Relaxed structures from a DFT study of these cases:
- O in place of one Nb atom in the top plane of the Nb(110) surface
- O in place of one Nb atom 2.2 Å below the Nb(110) surface
- O in place of one Nb atom 4.6 Å below the Nb(110) surface

They can include metastable forms, forms that only their symmetry keeps from distorting, and reference structures, such as a clean host or a free molecule. Many lattices were held, and may come from another functional. Learned potentials proposed many of the starting structures, and made any amorphous part.

A slab (47 Nb and 1 O atoms), relaxed in rev-vdW-DF2 with the first 16 atoms held:
48
Lattice="8.0564 0 0 -2.6855 7.5957 0 0 0 25.1" pbc="T T F"
Nb 4.028 0 5.5
Nb 6.714 0.949 5.5
Nb 1.343 1.899 5.5
Nb 4.028 2.848 5.5
Nb -1.343 3.798 5.5
Nb 1.343 4.747 5.5
Nb 4.028 5.697 5.5
Nb -1.343 6.646 5.5
Nb 0 0 7.826
Nb 2.686 0.949 7.826
Nb 5.371 1.899 7.826
Nb 0 2.848 7.826
Nb 2.686 3.798 7.826
Nb 5.371 4.747 7.826
Nb 0 5.697 7.826
Nb 2.686 6.646 7.826
Nb 4.033 2.845 10.147
Nb 1.345 4.746 10.14
Nb 6.717 0.947 10.152
Nb 1.349 1.899 10.154
Nb -1.339 3.797 10.152
Nb 4.031 5.691 10.155
Nb -1.342 6.646 10.154
Nb 1.345 7.593 10.152
Nb 2.677 0.893 12.486
Nb 5.372 1.898 12.48
Nb -0.009 2.821 12.474
Nb 2.713 3.779 12.469
Nb 5.421 4.775 12.486
Nb 0.018 5.685 12.474
Nb 2.709 6.664 12.474
Nb -2.682 7.594 12.495
Nb 1.389 1.906 14.767
Nb 4.07 2.819 14.832
Nb -1.301 3.791 14.8
Nb 1.401 4.707 14.789
Nb 4.037 5.651 14.767
Nb 1.363 7.559 14.8
Nb 6.729 0.939 14.895
Nb -1.342 6.646 14.947
Nb 2.623 0.804 16.932
Nb -0.017 2.729 16.938
Nb 5.487 4.855 16.932
Nb 2.791 6.704 16.938
Nb 5.246 1.988 17.074
Nb 2.753 3.75 17.068
Nb 0.403 5.412 17.183
O -1.269 6.595 17.155

A slab (47 Nb and 1 O atoms), relaxed in rev-vdW-DF2 with the first 16 atoms held:
48
Lattice="8.0564 0 0 -2.6855 7.5957 0 0 0 25.1" pbc="T T F"
Nb 4.028 0 5.5
Nb 6.714 0.949 5.5
Nb 1.343 1.899 5.5
Nb 4.028 2.848 5.5
Nb -1.343 3.798 5.5
Nb 1.343 4.747 5.5
Nb 4.028 5.697 5.5
Nb -1.343 6.646 5.5
Nb 0 0 7.826
Nb 2.686 0.949 7.826
Nb 5.371 1.899 7.826
Nb 0 2.848 7.826
Nb 2.686 3.798 7.826
Nb 5.371 4.747 7.826
Nb 0 5.697 7.826
Nb 2.686 6.646 7.826
Nb 1.343 1.898 10.145
Nb 4.036 2.854 10.132
Nb 1.346 4.756 10.132
Nb 4.023 0.004 10.157
Nb 6.712 0.94 10.17
Nb -1.336 3.794 10.157
Nb 4.035 5.706 10.177
Nb -1.35 6.64 10.169
Nb 2.689 0.926 12.434
Nb -0.019 2.842 12.434
Nb 2.708 3.826 12.425
Nb 0.002 -0.001 12.535
Nb 5.366 1.88 12.469
Nb 5.393 4.768 12.507
Nb -0.013 5.683 12.469
Nb 2.701 6.671 12.507
Nb 1.44 2.03 14.618
Nb 4.076 2.825 14.779
Nb 6.711 3.751 14.792
Nb 1.312 4.779 14.779
Nb 3.988 5.633 14.837
Nb 1.306 7.572 14.791
Nb 6.786 0.885 14.969
Nb -1.42 6.688 14.969
O 0.587 0.821 16.205
Nb 2.61 0.929 16.953
Nb 0.015 2.764 16.953
Nb 5.387 4.588 17.005
Nb 2.539 6.601 17.005
Nb 5.308 1.921 17.065
Nb 2.674 3.772 17.062
Nb 0.051 5.638 17.066

A slab (47 Nb and 1 O atoms), relaxed in rev-vdW-DF2 with the first 16 atoms held:
48
Lattice="8.0564 0 0 -2.6855 7.5957 0 0 0 25.1" pbc="T T F"
Nb 4.028 0 5.5
Nb 6.714 0.949 5.5
Nb 1.343 1.899 5.5
Nb 4.028 2.848 5.5
Nb -1.343 3.798 5.5
Nb 1.343 4.747 5.5
Nb 4.028 5.697 5.5
Nb -1.343 6.646 5.5
Nb 0 0 7.826
Nb 2.686 0.949 7.826
Nb 5.371 1.899 7.826
Nb 0 2.848 7.826
Nb 2.686 3.798 7.826
Nb 5.371 4.747 7.826
Nb 0 5.697 7.826
Nb 2.686 6.646 7.826
Nb 4.03 2.848 10.141
Nb 1.343 4.748 10.141
Nb 6.718 0.948 10.161
Nb 1.342 1.897 10.164
Nb 6.71 3.802 10.154
Nb 4.029 5.696 10.159
Nb -1.345 6.649 10.161
Nb 1.348 7.593 10.154
Nb 2.67 0.932 12.48
Nb 5.367 1.898 12.465
Nb -0.008 2.827 12.48
Nb 2.689 3.798 12.465
Nb 5.388 4.761 12.48
Nb 0.003 5.69 12.466
Nb 2.696 6.664 12.48
Nb 5.365 7.585 12.529
Nb 1.366 1.926 14.813
Nb 4.047 2.819 14.823
Nb -1.338 3.784 14.763
Nb 1.315 4.751 14.823
Nb 4.002 5.654 14.779
Nb 1.334 7.592 14.763
Nb 6.728 0.914 14.905
Nb -1.375 6.644 14.907
Nb 2.709 0.881 16.955
Nb 5.29 1.924 17.042
Nb -0.065 2.843 16.955
Nb 5.356 4.744 17.019
Nb 0.058 5.624 17.042
Nb 2.694 6.626 17.02
Nb 2.638 3.724 17.101
O 3.729 5.267 18.108

A slab (47 Nb and 1 O atoms), relaxed in rev-vdW-DF2 with the first 16 atoms held:
48
Lattice="8.0564 0 0 -2.6855 7.5957 0 0 0 25.1" pbc="T T F"
Nb 4.028 0 5.5
Nb 6.714 0.949 5.5
Nb 1.343 1.899 5.5
Nb 4.028 2.848 5.5
Nb -1.343 3.798 5.5
Nb 1.343 4.747 5.5
Nb 4.028 5.697 5.5
Nb -1.343 6.646 5.5
Nb 0 0 7.826
Nb 2.686 0.949 7.826
Nb 5.371 1.899 7.826
Nb 0 2.848 7.826
Nb 2.686 3.798 7.826
Nb 5.371 4.747 7.826
Nb 0 5.697 7.826
Nb 2.686 6.646 7.826
Nb 6.686 0.953 10.119
Nb 1.373 1.941 10.114
Nb -1.329 6.62 10.119
Nb 4.05 2.864 10.184
Nb 6.705 3.787 10.162
Nb 1.351 4.772 10.184
Nb 4.028 5.695 10.162
Nb 1.337 7.583 10.162
Nb 0.132 0.184 12.255
Nb 2.743 0.924 12.474
Nb 5.352 1.862 12.495
Nb -0.04 2.892 12.474
Nb 2.659 3.757 12.493
Nb -0.026 5.665 12.495
Nb 5.284 4.818 12.596
Nb 2.784 6.586 12.596
O 4.623 6.535 13.722
Nb 6.702 0.764 14.784
Nb 1.313 1.853 14.797
Nb 6.688 3.715 14.789
Nb -1.51 6.57 14.784
Nb 1.277 7.541 14.789
Nb 4.003 2.83 14.852
Nb 1.337 4.715 14.852
Nb 5.281 4.695 16.868
Nb 2.671 6.541 16.867
Nb 2.642 0.841 17.005
Nb -0.084 2.768 17.005
Nb 5.312 1.797 17.076
Nb 2.608 3.684 17.089
Nb -0.072 5.604 17.076
Nb 5.338 7.544 17.096

A slab (47 Nb and 1 O atoms), relaxed in rev-vdW-DF2 with the first 16 atoms held:
48
Lattice="8.0564 0 0 -2.6855 7.5957 0 0 0 25.1" pbc="T T F"
Nb 4.028 0 5.5
Nb 6.714 0.949 5.5
Nb 1.343 1.899 5.5
Nb 4.028 2.848 5.5
Nb -1.343 3.798 5.5
Nb 1.343 4.747 5.5
Nb 4.028 5.697 5.5
Nb -1.343 6.646 5.5
Nb 0 0 7.826
Nb 2.686 0.949 7.826
Nb 5.371 1.899 7.826
Nb 0 2.848 7.826
Nb 2.686 3.798 7.826
Nb 5.371 4.747 7.826
Nb 0 5.697 7.826
Nb 2.686 6.646 7.826
Nb 6.703 0.93 10.147
Nb 1.363 1.884 10.147
Nb -1.327 3.786 10.15
Nb 1.358 4.763 10.147
Nb 4.024 0.002 10.165
Nb 4.063 2.87 10.161
Nb 4.025 5.698 10.163
Nb -1.352 6.606 10.161
Nb 0.048 2.814 12.442
Nb 2.704 3.76 12.429
Nb -2.645 7.59 12.428
Nb 2.731 0.917 12.48
Nb 5.412 1.871 12.468
Nb 0.039 5.666 12.468
Nb 2.746 6.603 12.526
Nb 5.372 4.745 12.606
Nb 4.02 0.005 14.74
O 5.248 4.834 14.729
Nb 6.747 0.826 14.808
Nb 1.409 1.851 14.777
Nb 4.108 2.932 14.798
Nb -1.062 3.599 14.77
Nb 1.469 4.756 14.808
Nb -1.396 6.542 14.798
Nb 5.337 4.77 16.819
Nb 2.762 6.591 16.794
Nb 2.745 0.906 16.961
Nb 5.406 1.885 17.03
Nb 0.032 2.825 17.04
Nb 0.024 5.667 17.03
Nb 0.069 0.014 17.078
Nb 2.694 3.726 17.078

A slab (47 Nb and 1 O atoms), relaxed in rev-vdW-DF2 with the first 16 atoms held:
48
Lattice="8.0564 0 0 -2.6855 7.5957 0 0 0 25.1" pbc="T T F"
Nb 4.028 0 5.5
Nb 6.714 0.949 5.5
Nb 1.343 1.899 5.5
Nb 4.028 2.848 5.5
Nb -1.343 3.798 5.5
Nb 1.343 4.747 5.5
Nb 4.028 5.697 5.5
Nb -1.343 6.646 5.5
Nb 0 0 7.826
Nb 2.686 0.949 7.826
Nb 5.371 1.899 7.826
Nb 0 2.848 7.826
Nb 2.686 3.798 7.826
Nb 5.371 4.747 7.826
Nb 0 5.697 7.826
Nb 2.686 6.646 7.826
Nb 1.37 1.878 10.146
Nb -1.33 3.787 10.14
Nb 4.018 0.006 10.168
Nb 6.715 0.939 10.153
Nb 4.06 2.878 10.166
Nb 1.352 4.748 10.153
Nb 4.017 5.704 10.164
Nb -1.361 6.605 10.166
Nb 0.07 2.796 12.426
Nb 2.725 0.919 12.474
Nb 5.403 1.876 12.463
Nb 2.718 3.797 12.467
Nb 0.03 5.671 12.463
Nb 2.691 6.64 12.52
Nb 5.381 7.562 12.467
Nb 5.372 4.744 12.57
Nb 6.827 0.934 14.809
Nb 1.491 1.791 14.793
Nb 4.139 2.865 14.812
Nb -1.029 3.573 14.843
Nb 1.392 4.641 14.809
O 5.324 4.777 14.796
Nb -1.325 6.532 14.812
Nb 1.367 7.575 14.823
Nb 3.7 5.926 15.206
Nb 2.791 0.871 17.032
Nb 5.489 1.795 16.969
Nb 2.807 3.614 17.042
Nb 5.558 4.611 17.024
Nb 0.134 5.616 16.969
Nb -2.475 7.537 17.042
Nb 0.165 2.728 17.155

A slab (47 Nb and 1 O atoms), relaxed in rev-vdW-DF2 with the first 16 atoms held:
48
Lattice="8.0564 0 0 -2.6855 7.5957 0 0 0 25.1" pbc="T T F"
Nb 4.028 0 5.5
Nb 6.714 0.949 5.5
Nb 1.343 1.899 5.5
Nb 4.028 2.848 5.5
Nb -1.343 3.798 5.5
Nb 1.343 4.747 5.5
Nb 4.028 5.697 5.5
Nb -1.343 6.646 5.5
Nb 0 0 7.826
Nb 2.686 0.949 7.826
Nb 5.371 1.899 7.826
Nb 0 2.848 7.826
Nb 2.686 3.798 7.826
Nb 5.371 4.747 7.826
Nb 0 5.697 7.826
Nb 2.686 6.646 7.826
Nb -1.227 3.96 9.974
Nb 1.301 7.536 10.148
Nb 6.627 1.004 10.249
Nb 1.316 1.864 10.17
Nb 4.109 2.784 10.25
Nb 1.399 4.716 10.176
Nb 4.005 5.66 10.17
Nb -1.391 6.689 10.176
O 5.935 2.694 11.419
Nb -0.191 2.736 12.447
Nb 5.331 4.529 12.447
Nb 2.676 0.929 12.479
Nb 2.606 3.744 12.485
Nb -0.033 5.647 12.475
Nb 2.673 6.63 12.479
Nb 5.35 7.501 12.485
Nb 6.623 0.867 14.738
Nb 3.989 2.729 14.738
Nb 1.278 1.795 14.787
Nb 6.661 3.715 14.82
Nb 1.288 4.632 14.772
Nb 3.959 5.595 14.787
Nb -1.426 6.55 14.772
Nb 1.262 7.474 14.818
Nb 2.625 0.862 17.028
Nb 5.306 1.796 16.985
Nb -0.068 2.728 17.026
Nb 2.608 3.703 17.011
Nb 5.29 4.635 17.026
Nb -0.072 5.584 17.017
Nb 2.634 6.553 17.029
Nb 5.318 7.484 17.011

A slab (47 Nb and 1 O atoms), relaxed in rev-vdW-DF2 with the first 16 atoms held:
48
Lattice="8.0564 0 0 -2.6855 7.5957 0 0 0 25.1" pbc="T T F"
Nb 4.028 0 5.5
Nb 6.714 0.949 5.5
Nb 1.343 1.899 5.5
Nb 4.028 2.848 5.5
Nb -1.343 3.798 5.5
Nb 1.343 4.747 5.5
Nb 4.028 5.697 5.5
Nb -1.343 6.646 5.5
Nb 0 0 7.826
Nb 2.686 0.949 7.826
Nb 5.371 1.899 7.826
Nb 0 2.848 7.826
Nb 2.686 3.798 7.826
Nb 5.371 4.747 7.826
Nb 0 5.697 7.826
Nb 2.686 6.646 7.826
Nb 1.319 1.918 10.149
Nb -1.352 3.831 10.106
Nb 1.317 4.766 10.128
Nb 4.002 5.713 10.149
Nb 1.309 7.594 10.106
Nb 6.678 0.975 10.182
Nb -1.378 6.671 10.176
Nb 4.054 2.83 10.281
Nb 2.775 1.073 12.44
Nb -0.166 2.783 12.442
O 4.122 2.782 12.44
Nb 2.39 4.007 12.445
Nb 5.284 4.622 12.44
Nb 2.692 6.825 12.442
Nb -2.639 7.563 12.437
Nb -0.034 5.721 12.462
Nb 4.044 2.837 14.611
Nb 6.668 0.982 14.716
Nb 1.319 1.926 14.746
Nb 3.995 5.71 14.746
Nb -1.379 6.672 14.74
Nb 3.997 0.004 14.799
Nb 6.699 3.826 14.799
Nb 1.309 4.771 14.769
Nb -0.001 0.001 16.943
Nb 2.712 1.013 16.987
Nb 5.361 1.906 16.993
Nb -0.008 2.834 17.007
Nb 2.687 3.798 16.992
Nb 5.32 4.701 16.986
Nb 0 5.698 16.976
Nb 2.696 6.658 17.007
